Relaxed structures from a DFT study of these cases:
- an O vacancy with added N near the interface of orthorhombic Hf0.5Zr0.5O2(100) on amorphous SiO2
- an O vacancy near the interface of orthorhombic Hf0.5Zr0.5O2(100) on amorphous SiO2

They can include metastable forms and reference structures, such as a clean host or a free molecule. Learned potentials proposed many of the starting structures, and made any amorphous part.

A periodic cell (Hf25NO173Si37Zr25, charge +3), relaxed in r2SCAN:
261
Lattice="11.3069 0 0 0.0483 11.343 0 0 0 25.8547" pbc="T T T"
O 9.668 7.987 -0.002
O 11.184 10.276 0.029
O 6.73 1.046 0.16
O 2.849 6.005 0.173
O 4.936 7.647 0.207
O 7.251 8.823 0.241
O 9.301 1.857 0.286
O 0.306 6.754 0.327
O 4.857 4.075 0.418
O 2.441 10.911 0.369
Zr 2.442 1.827 0.914
Zr 9.111 4.095 0.912
Hf 1.073 4.938 0.885
Hf 3.546 9.275 1.009
Zr 4.643 5.83 1.246
Zr 11.287 8.598 1.159
Zr 6.834 10.67 1.254
Hf 10.474 0.593 1.421
Hf 5.924 2.746 1.35
Hf 8.226 7.385 1.377
O 8.806 10.713 1.746
O 4.262 1.56 1.78
O 10.916 3.664 1.819
O 6.59 6.171 1.849
O 1.851 8.437 1.878
O 7.707 3.298 2.428
O 2.044 3.401 2.424
O 5.327 10.084 2.41
O 0.944 1.073 2.478
O 9.915 7.908 2.544
O 8.904 5.587 2.565
O 4.167 7.916 2.63
O 3.267 5.579 2.675
O 11.045 10.216 2.698
O 6.512 0.999 2.75
O 0.724 6.098 2.941
O 5.313 3.962 3.03
O 7.489 8.66 2.963
O 9.803 1.59 3.127
O 3.012 10.709 3.071
Zr 4.608 0.493 3.598
Zr 0.281 2.828 3.585
Zr 7.066 5.087 3.609
Zr 2.423 7.316 3.57
Zr 9.272 9.677 3.692
Hf 5.642 8.582 3.925
Hf 7.971 1.787 4.004
Hf 3.439 4.051 3.983
Hf 10.314 6.281 3.97
Hf 1.257 10.87 3.984
O 3.488 1.954 4.479
O 10.335 4.209 4.513
O 5.826 6.515 4.456
O 1.242 8.772 4.505
O 8.116 11.077 4.557
O 9.588 8.07 5.037
O 5.072 10.323 5.045
O 0.512 1.27 5.09
O 7.321 3.527 5.069
O 2.763 5.794 5.115
O 1.679 3.542 5.21
O 8.466 5.81 5.186
O 3.942 8.073 5.239
O 6.193 1.267 5.335
O 10.712 10.365 5.326
O 4.697 4.221 5.715
O 0.168 6.49 5.727
O 6.972 8.799 5.666
O 9.174 1.971 5.811
O 2.451 11.056 5.764
Zr 9.131 4.06 6.241
Zr 4.597 6.327 6.213
Zr 2.311 1.786 6.261
Zr 0.092 8.602 6.25
Zr 6.879 10.859 6.262
Hf 8.146 7.409 6.526
Hf 5.889 2.855 6.615
Hf 1.391 5.118 6.604
Hf 3.657 9.657 6.578
Hf 10.383 0.595 6.652
O 6.443 6.22 7.095
O 1.944 8.507 7.118
O 4.168 1.696 7.182
O 10.966 3.94 7.175
O 8.682 10.809 7.262
O 9.896 7.954 7.626
O 0.846 1.111 7.721
O 7.656 3.409 7.74
O 3.176 5.634 7.676
O 5.414 10.201 7.678
O 8.807 5.664 7.788
O 4.308 7.954 7.839
O 2.026 3.375 7.88
O 11.054 10.208 7.943
O 6.563 1.111 7.992
O 7.534 8.514 8.308
O 5.292 3.933 8.4
O 0.785 6.247 8.351
O 3.066 10.754 8.419
O 9.777 1.706 8.539
Zr 2.532 7.442 8.829
Zr 4.745 0.601 8.894
Zr 0.194 2.881 8.907
Zr 6.963 5.222 8.852
Zr 9.231 9.688 8.916
Hf 10.22 6.371 9.091
Hf 3.477 4.068 9.215
Hf 5.718 8.652 9.226
Hf 1.236 10.861 9.244
Hf 7.893 1.984 9.337
O 5.688 6.574 9.69
O 1.297 8.8 9.686
O 10.319 4.336 9.806
O 3.545 1.969 9.869
O 2.757 5.816 10.21
O 9.667 8.082 10.171
O 8.426 11.321 10.232
O 5.207 10.421 10.313
O 0.55 1.268 10.37
O 7.231 3.735 10.431
O 8.412 5.97 10.354
O 1.681 3.522 10.505
O 6.16 1.414 10.597
O 3.938 8.171 10.552
O 10.816 10.321 10.554
O 7.175 9.039 10.803
O 0.029 6.507 11.023
O 4.59 4.247 11.076
O 9.003 2.267 11.19
O 2.485 10.995 11.167
Zr 0.172 8.535 11.425
Hf 10.082 0.635 11.504
Zr 2.437 1.676 11.499
Zr 9.014 4.33 11.501
Zr 4.463 6.361 11.46
Hf 1.293 5.157 11.617
Zr 6.719 10.955 11.557
Hf 8.24 7.576 11.734
Hf 5.928 3.051 12.14
O 6.405 6.449 12.135
O 10.933 3.941 12.317
O 1.862 8.334 12.281
Hf 3.471 9.5 12.261
O 9.793 8.476 12.741
O 3.983 1.43 12.786
O 2.77 5.955 12.777
O 0.718 0.81 12.934
O 8.867 5.916 12.979
O 9.357 10.973 13.026
O 6.47 1.233 13.142
N 11.256 1.776 13.066
O 5.2 10.503 13.065
O 2.054 3.323 13.228
O 7.5 3.937 13.21
O 4.605 7.747 13.207
O 7.248 8.472 13.354
Si 6.143 7.345 13.541
Si 0.418 3.562 13.708
O 4.753 3.719 13.669
Si 5.063 0.642 13.769
O 0.693 5.275 13.913
Si 9.841 9.663 13.882
O 0.149 9.596 14.138
O 2.759 9.947 14.077
Si 7.895 5.265 14.159
Si 2.085 6.098 14.293
Si 3.334 3.657 14.391
O 6.617 6.204 14.614
O 1.806 7.538 14.879
Si 1.588 9.171 14.854
O 11.131 3.015 15.065
O 2.972 5.061 15.144
O 8.953 9.533 15.192
O 4.896 0.832 15.365
O 2.968 2.465 15.42
O 8.786 5.07 15.48
O 0.292 0.466 15.96
Si 11.045 1.937 16.285
Si 4.177 1.94 16.372
O 1.482 9.565 16.417
O 9.651 7.402 16.476
O 9.476 1.772 16.591
O 5.06 3.299 16.565
Si 9.138 8.933 16.694
Si 9.441 5.826 16.788
Si 0.431 10.598 17.075
O 10.805 5.039 17.158
O 7.487 3.232 17.349
O 10.316 9.844 17.341
O 0.548 2.66 17.468
O 7.727 9.028 17.496
O 3.715 1.441 17.836
Si 6.024 3.703 17.813
Si 8.653 2.282 17.89
O 8.578 5.702 18.116
O 6.057 5.266 18.247
Si 11.068 3.848 18.251
O 0.902 11.282 18.455
O 8.02 1.008 18.635
O 9.689 3.16 18.788
Si 7.043 8.913 18.993
O 5.565 2.786 19.054
Si 7.33 5.873 19.103
O 5.424 9.038 19.204
Si 4.26 1.876 19.337
O 0.685 4.33 19.436
O 7.327 7.42 19.516
O 1.27 6.918 19.712
Si 8.429 0.136 19.936
O 7.752 10.041 19.901
Si 0.295 10.95 19.931
O 10.06 11.329 19.961
O 4.708 0.55 20.114
O 0.458 9.365 20.066
O 3.286 2.694 20.359
Si 1.188 5.467 20.427
O 3.019 8.803 20.409
O 7.509 5.019 20.453
Si 1.499 8.269 20.581
Si 4.625 8.801 20.62
O 2.663 5.144 20.961
O 0.977 0.417 21.105
O 8.02 0.97 21.232
O 5.105 4.349 21.211
Si 3.585 3.92 21.42
O 5.085 7.432 21.358
Si 4.687 0.172 21.698
Si 6.599 4.609 21.727
O 0.184 5.54 21.694
O 5.043 9.941 21.696
O 1.055 7.973 22.12
O 3.259 0.45 22.344
Si 7.249 1.667 22.43
O 7.221 3.269 22.351
Si 1.682 0.646 22.526
O 5.762 1.046 22.526
O 6.496 5.793 22.831
Si 0.433 6.652 22.841
Si 5.433 7.014 22.882
O 3.385 3.655 23.014
O 1.379 2.12 23.132
O 4.082 6.643 23.684
O 10.373 6.792 23.684
O 6.141 8.229 23.719
O 1.234 10.918 23.657
O 8.096 1.35 23.784
O 1.581 6.213 23.881
Si 2.505 2.832 24.092
Si 2.808 6.929 24.661
O 3.306 1.719 24.944
O 2.638 8.462 25.162
Si 5.874 8.674 25.224
Si 1.14 11.1 25.24
Si 7.928 1.873 25.27
Si 10.167 6.436 25.256
O 1.871 3.571 25.454
O 10.668 4.774 25.491
O 7.433 3.378 25.639
O 5.203 10.096 25.632
O 0.597 1.222 25.791
O 8.627 5.887 25.809

A periodic cell (Hf25NO173Si37Zr25, charge +3, net moment 2 μB), relaxed in r2SCAN:
261
Lattice="11.3069 0 0 0.0483 11.343 0 0 0 25.8547" pbc="T T T"
O 11.176 10.245 0.029
O 2.838 5.976 0.14
O 6.726 1.009 0.161
O 4.924 7.629 0.205
O 7.244 8.795 0.245
O 9.295 1.812 0.265
O 0.308 6.722 0.304
O 4.851 4.043 0.419
O 2.433 10.885 0.369
Zr 2.434 1.794 0.917
Zr 9.11 4.052 0.906
Hf 1.07 4.913 0.897
Hf 3.534 9.249 1.018
Zr 11.28 8.559 1.148
Zr 4.629 5.805 1.229
Hf 5.919 2.711 1.348
Zr 6.83 10.64 1.265
Hf 10.466 0.56 1.422
Hf 8.22 7.344 1.367
O 8.8 10.68 1.749
O 4.257 1.524 1.784
O 10.914 3.623 1.818
O 6.58 6.134 1.841
O 1.841 8.4 1.879
O 7.702 3.259 2.424
O 2.041 3.358 2.437
O 5.324 10.047 2.423
O 0.938 1.033 2.477
O 9.91 7.869 2.532
O 8.899 5.548 2.559
O 4.158 7.88 2.634
O 3.252 5.54 2.653
O 11.039 10.179 2.699
O 6.505 0.964 2.758
O 0.718 6.061 2.929
O 5.309 3.921 3.034
O 7.485 8.62 2.96
O 9.796 1.556 3.124
O 3.006 10.672 3.068
Zr 4.6 0.455 3.6
Zr 0.278 2.786 3.59
Zr 7.062 5.045 3.602
Zr 2.417 7.283 3.573
Zr 9.266 9.636 3.689
Hf 5.639 8.545 3.928
Hf 7.967 1.75 4.008
Hf 3.439 4.015 3.977
Hf 10.311 6.241 3.967
Hf 1.249 10.831 3.987
O 3.495 1.919 4.488
O 10.337 4.172 4.514
O 5.826 6.477 4.453
O 1.24 8.738 4.508
O 8.116 11.04 4.562
O 9.589 8.027 5.025
O 0.511 1.229 5.087
O 7.316 3.488 5.068
O 2.77 5.756 5.101
O 5.07 10.29 5.056
O 1.68 3.504 5.214
O 8.467 5.763 5.179
O 3.942 8.04 5.247
O 10.705 10.324 5.333
O 6.196 1.229 5.354
O 4.691 4.176 5.723
O 0.179 6.459 5.719
O 6.973 8.765 5.657
O 9.174 1.932 5.811
O 2.458 11.023 5.765
Zr 9.125 4.016 6.242
Zr 4.603 6.285 6.21
Zr 2.321 1.749 6.265
Zr 0.081 8.568 6.261
Zr 6.873 10.821 6.265
Hf 8.148 7.363 6.509
Hf 5.884 2.813 6.634
Hf 1.4 5.085 6.596
Hf 3.665 9.633 6.587
Hf 10.374 0.549 6.663
O 6.445 6.163 7.088
O 1.944 8.496 7.125
O 4.166 1.658 7.22
O 10.965 3.935 7.179
O 8.66 10.773 7.283
O 9.884 7.911 7.611
O 0.843 1.074 7.699
O 7.651 3.378 7.745
O 3.181 5.605 7.669
O 5.427 10.172 7.707
O 8.812 5.62 7.79
O 4.32 7.927 7.837
O 2.026 3.344 7.881
O 6.548 1.097 8.04
O 11.021 10.178 7.966
O 0.802 6.226 8.346
O 7.516 8.432 8.266
O 5.301 3.908 8.413
O 3.081 10.721 8.438
O 9.771 1.714 8.527
Zr 2.543 7.42 8.82
Zr 0.189 2.853 8.89
Zr 6.971 5.19 8.853
Zr 4.748 0.565 8.966
Zr 9.13 9.648 8.954
Hf 10.24 6.331 9.072
Hf 3.491 4.015 9.215
Hf 5.719 8.627 9.221
Hf 1.224 10.822 9.219
Hf 7.89 1.959 9.372
O 5.697 6.555 9.692
O 1.317 8.773 9.694
O 10.362 4.32 9.846
O 3.566 1.956 9.909
O 9.723 8.037 10.141
O 8.416 0.022 10.216
O 2.772 5.783 10.199
O 0.559 1.228 10.298
O 8.428 5.95 10.352
O 5.262 10.349 10.387
O 1.684 3.476 10.509
O 7.251 3.708 10.457
O 3.932 8.144 10.547
O 7.391 9.114 10.634
O 10.824 10.296 10.578
O 6.194 1.362 10.664
O 0.051 6.483 11.039
O 4.6 4.27 11.071
O 9.085 2.285 11.237
O 2.514 11.017 11.167
Zr 0.189 8.514 11.422
Hf 10.125 0.63 11.481
Zr 2.374 1.658 11.54
Zr 9.042 4.332 11.528
Zr 4.471 6.359 11.465
Hf 1.338 5.131 11.57
Zr 6.795 10.904 11.644
Hf 8.289 7.595 11.669
O 6.429 6.582 12.101
Hf 5.902 3.058 12.169
O 1.857 8.409 12.317
Hf 3.482 9.533 12.273
O 10.97 3.98 12.425
O 9.803 8.479 12.737
O 4.064 1.618 12.75
O 2.706 6.056 12.774
N 0.374 0.986 12.934
O 8.892 5.97 12.968
O 9.246 10.959 12.956
O 5.16 10.613 13.069
O 6.507 1.293 13.216
O 7.461 4.038 13.208
O 4.598 7.816 13.2
O 7.18 8.714 13.154
O 1.996 3.569 13.291
O 1.428 0.925 13.545
Si 6.165 7.516 13.475
O 4.753 3.904 13.664
Si 5.059 0.748 13.771
Si 0.418 3.927 13.851
Si 9.81 9.699 13.852
Si 7.887 5.363 14.14
O 0.622 5.521 14.143
O 0.118 9.679 14.136
O 2.772 10.029 14.084
Si 2.099 6.274 14.32
Si 3.344 3.836 14.404
O 6.705 6.434 14.575
O 11.103 2.882 14.815
O 1.852 7.698 14.926
Si 1.572 9.311 14.871
O 3.01 5.245 15.158
O 8.911 9.537 15.156
O 4.832 0.926 15.361
O 2.973 2.641 15.421
O 8.736 5.107 15.48
O 0.154 0.477 15.941
Si 10.992 1.985 16.164
Si 4.149 2.047 16.373
O 1.442 9.687 16.44
O 9.424 1.934 16.493
O 9.6 7.429 16.47
O 5.083 3.364 16.598
Si 9.079 8.957 16.67
Si 9.405 5.856 16.788
O 10.788 5.081 17.11
Si 0.331 10.663 17.089
O 0.556 2.743 17.283
O 10.239 9.864 17.344
O 7.489 3.279 17.455
O 7.661 9.045 17.46
O 3.66 1.532 17.826
Si 8.69 2.325 17.881
Si 6.017 3.737 17.876
O 8.579 5.711 18.139
Si 11.112 3.877 18.171
O 6.047 5.3 18.308
O 0.685 0.065 18.459
O 8.158 0.985 18.581
O 9.772 3.162 18.764
Si 7.001 8.929 18.967
O 5.54 2.791 19.088
Si 7.338 5.903 19.137
O 5.382 9.003 19.178
Si 4.216 1.899 19.341
O 0.766 4.338 19.34
O 7.353 7.458 19.518
O 1.287 6.913 19.678
Si 8.411 0.141 19.937
O 7.663 10.089 19.864
O 0.521 9.378 19.957
Si 0.257 10.954 19.951
O 4.634 0.541 20.082
O 10.011 11.215 20.143
O 3.269 2.707 20.393
Si 1.207 5.46 20.385
O 7.516 5.055 20.492
O 3.02 8.779 20.457
Si 1.491 8.262 20.553
Si 4.626 8.788 20.619
O 2.668 5.158 20.97
O 0.978 0.407 21.108
O 7.944 1.048 21.162
O 5.106 4.361 21.239
Si 3.584 3.934 21.445
O 5.112 7.429 21.356
O 0.177 5.52 21.636
Si 4.665 0.169 21.669
O 5.069 9.948 21.664
Si 6.599 4.63 21.757
O 0.959 7.979 22.067
O 3.248 0.407 22.353
Si 7.213 1.688 22.415
O 7.216 3.292 22.389
Si 1.676 0.626 22.533
O 5.721 1.079 22.486
Si 0.4 6.632 22.796
O 6.494 5.805 22.867
Si 5.429 7.024 22.889
O 3.373 3.663 23.037
O 1.384 2.102 23.138
O 4.07 6.655 23.671
O 10.35 6.728 23.661
O 6.127 8.246 23.721
O 1.218 10.896 23.658
O 8.057 1.318 23.76
O 1.57 6.229 23.826
Si 2.504 2.814 24.103
Si 2.787 6.92 24.642
O 3.308 1.697 24.948
Si 10.163 6.393 25.242
O 2.618 8.447 25.167
Si 5.864 8.662 25.233
Si 1.13 11.07 25.241
Si 7.917 1.835 25.256
O 1.866 3.541 25.468
O 10.669 4.737 25.494
O 7.427 3.339 25.634
O 5.193 10.08 25.652
O 0.591 1.193 25.792
O 8.624 5.843 25.803
O 9.662 7.944 25.837

A periodic cell (Hf25NO173Si37Zr25, charge -3), relaxed in r2SCAN:
261
Lattice="11.3069 0 0 0.0483 11.343 0 0 0 25.8547" pbc="T T T"
O 11.192 10.268 0.045
O 2.877 5.983 0.122
O 9.691 7.981 0.081
O 6.743 1.003 0.205
O 9.316 1.861 0.222
O 4.934 7.593 0.213
O 0.376 6.805 0.294
O 7.273 8.773 0.276
O 4.848 4.056 0.362
O 2.458 10.909 0.381
Zr 9.129 4.098 0.879
Zr 2.404 1.858 0.98
Hf 1.094 5.014 1.018
Hf 3.568 9.294 1.089
Zr 11.266 8.602 1.226
Zr 4.621 5.768 1.291
Zr 6.855 10.588 1.337
Hf 10.47 0.652 1.446
Hf 5.9 2.756 1.377
Hf 8.202 7.304 1.539
O 8.841 10.806 1.733
O 4.233 1.577 1.78
O 10.974 3.591 1.753
O 6.571 6.136 1.78
O 1.868 8.432 1.86
O 7.667 3.299 2.426
O 9.07 5.451 2.443
O 5.237 10.077 2.387
O 0.954 1.094 2.467
O 2.042 3.4 2.465
O 3.116 5.581 2.615
O 9.909 7.972 2.629
O 4.161 7.88 2.667
O 11.052 10.268 2.69
O 6.463 0.997 2.778
O 5.228 4.068 2.944
O 0.645 6.135 2.918
O 7.441 8.971 2.876
O 2.986 10.711 3.038
O 9.779 1.636 3.122
Zr 4.58 0.488 3.627
Zr 0.236 2.882 3.621
Zr 7.129 5.212 3.61
Zr 2.391 7.329 3.613
Zr 9.269 9.767 3.712
Hf 7.919 1.858 4.028
Hf 3.431 4.089 4.007
Hf 10.166 6.346 4.005
Hf 5.682 8.534 3.966
Hf 1.25 10.907 3.996
O 3.486 1.994 4.451
O 10.324 4.23 4.525
O 5.738 6.509 4.494
O 1.229 8.812 4.493
O 8.108 11.15 4.566
O 0.503 1.307 5.038
O 5.08 10.331 5.03
O 7.284 3.579 5.103
O 2.739 5.825 5.108
O 9.525 8.161 5.099
O 1.673 3.575 5.241
O 6.162 1.312 5.348
O 8.514 5.803 5.3
O 3.911 8.105 5.267
O 10.728 10.411 5.281
O 4.646 4.244 5.735
O 0.16 6.552 5.702
O 6.945 8.805 5.681
O 2.486 11.101 5.724
O 9.16 2.022 5.769
Zr 2.311 1.832 6.286
Zr 9.104 4.07 6.322
Zr 4.569 6.352 6.269
Zr 0.062 8.638 6.262
Zr 6.847 10.908 6.288
Hf 10.364 0.648 6.614
Hf 1.343 5.165 6.636
Hf 8.124 7.437 6.6
Hf 3.657 9.688 6.61
Hf 5.864 2.905 6.662
O 6.426 6.233 7.123
O 1.919 8.574 7.136
O 4.134 1.75 7.186
O 10.954 3.991 7.18
O 8.679 10.838 7.175
O 0.826 1.147 7.601
O 3.116 5.685 7.693
O 9.89 7.969 7.669
O 5.404 10.248 7.67
O 7.621 3.449 7.765
O 11.034 10.235 7.837
O 1.992 3.414 7.941
O 8.772 5.708 7.885
O 4.277 8.003 7.887
O 6.513 1.187 7.99
O 0.738 6.285 8.349
O 7.508 8.574 8.348
O 9.755 1.766 8.433
O 5.23 3.985 8.438
O 3.062 10.826 8.388
Zr 6.936 5.244 8.928
Zr 2.499 7.443 8.876
Zr 9.21 9.772 8.9
Zr 4.722 0.677 8.984
Zr 0.184 2.908 8.96
Hf 1.214 10.847 9.145
Hf 10.204 6.452 9.195
Hf 5.696 8.744 9.3
Hf 7.921 1.945 9.361
Hf 3.412 4.043 9.362
O 5.696 6.643 9.71
O 1.205 8.785 9.662
O 10.298 4.377 9.83
O 8.191 11.27 9.921
O 3.514 2.009 9.963
O 0.61 1.226 10.1
O 2.729 5.851 10.28
O 9.598 8.185 10.264
O 5.148 10.491 10.28
O 8.413 6.002 10.436
O 10.707 10.414 10.376
O 7.289 3.734 10.454
O 1.578 3.584 10.636
O 3.888 8.237 10.573
O 6.177 1.493 10.665
O 11.316 6.571 11.033
O 7.008 8.962 10.982
O 9.158 2.226 11.141
O 4.65 4.323 11.084
O 2.258 10.848 11.137
Zr 9.065 4.293 11.51
Zr 4.461 6.434 11.463
Zr 0.141 8.699 11.454
Zr 2.095 1.573 11.596
Hf 10.106 0.492 11.714
Zr 6.786 10.996 11.691
Hf 8.244 7.579 11.849
Hf 1.24 5.298 11.884
Hf 5.912 3.077 12.123
O 6.395 6.391 12.188
O 1.838 8.27 12.322
Hf 3.364 9.552 12.293
O 10.874 4.06 12.557
O 8.508 11.159 12.583
N 0.325 1.457 12.686
O 3.014 5.869 12.867
O 9.906 8.157 12.921
O 3.51 1.069 12.98
O 8.784 5.832 13.024
O 10.994 10.289 12.951
O 5.173 10.425 13.113
O 6.123 1.306 13.182
O 4.634 7.776 13.218
O 1.921 3.41 13.283
O 7.461 3.823 13.279
Si 0.306 2.903 13.432
O 4.576 3.494 13.635
Si 6.12 7.265 13.594
O 7.309 8.308 13.569
Si 4.811 0.548 13.787
O 0.804 5.942 13.815
Si 10.344 9.271 14.027
Si 7.821 5.176 14.166
O 2.705 9.926 14.182
Si 2.286 6.198 14.349
Si 3.179 3.598 14.39
O 6.504 6.053 14.656
O 11.13 2.873 14.949
O 0.302 8.759 14.887
O 9.203 9.613 15.135
O 2.916 4.969 15.212
O 2.551 7.513 15.236
Si 1.884 8.996 15.189
O 4.754 0.709 15.428
O 2.861 2.431 15.488
O 8.708 5.008 15.517
O 0.373 0.365 15.977
Si 11.113 1.859 16.191
Si 4.092 1.876 16.362
O 9.542 7.379 16.502
O 9.548 1.667 16.582
O 5.072 3.176 16.567
Si 9.228 8.972 16.63
Si 9.424 5.786 16.747
O 1.794 9.629 16.714
O 10.821 5.039 17.104
Si 0.545 10.564 17.141
O 0.58 2.656 17.375
O 7.509 3.083 17.372
O 7.795 9.164 17.43
O 10.447 9.746 17.396
Si 6.044 3.582 17.785
O 3.65 1.443 17.875
Si 8.737 2.188 17.867
O 8.635 5.574 18.13
Si 11.106 3.832 18.16
O 6.093 5.159 18.19
O 0.768 0.06 18.509
O 8.159 0.915 18.664
O 9.755 3.109 18.744
Si 7.086 8.92 18.893
Si 7.344 5.814 19.028
O 5.567 2.729 19.075
O 5.471 9.053 19.179
Si 4.232 1.857 19.348
O 7.331 7.389 19.306
O 0.68 4.346 19.384
O 1.321 6.911 19.706
O 7.788 9.962 19.91
Si 8.462 0.057 19.995
O 0.626 9.396 20.009
Si 0.328 10.967 19.986
O 4.655 0.514 20.116
O 10.073 11.194 20.179
O 3.297 2.676 20.406
O 7.485 5.068 20.445
Si 1.177 5.457 20.412
O 3.119 8.726 20.455
Si 1.573 8.254 20.584
Si 4.727 8.791 20.625
O 2.64 5.106 20.964
O 0.999 0.45 21.15
O 7.952 0.901 21.246
O 5.092 4.363 21.215
O 5.249 7.444 21.353
Si 3.58 3.91 21.465
Si 4.675 0.162 21.706
Si 6.594 4.615 21.718
O 0.17 5.574 21.673
O 5.121 9.95 21.69
O 1.029 7.998 22.087
O 7.243 3.257 22.27
O 3.253 0.374 22.369
Si 7.222 1.661 22.44
O 5.71 1.103 22.506
Si 1.691 0.658 22.591
O 6.522 5.764 22.849
Si 0.443 6.672 22.853
Si 5.487 7.017 22.912
O 1.413 2.153 23.139
O 3.397 3.664 23.052
O 4.095 6.659 23.618
O 10.4 6.827 23.704
O 1.217 10.929 23.686
O 8.041 1.347 23.79
O 1.64 6.239 23.812
O 6.186 8.21 23.758
Si 2.513 2.855 24.168
Si 2.845 6.95 24.662
O 3.299 1.707 24.956
O 2.692 8.482 25.124
Si 7.896 1.85 25.308
Si 10.183 6.47 25.305
Si 5.897 8.627 25.288
Si 1.146 11.09 25.289
O 1.881 3.592 25.503
O 10.712 4.829 25.525
O 7.397 3.357 25.625
O 5.221 10.056 25.642
O 0.609 1.227 25.777
O 8.632 5.9 25.768
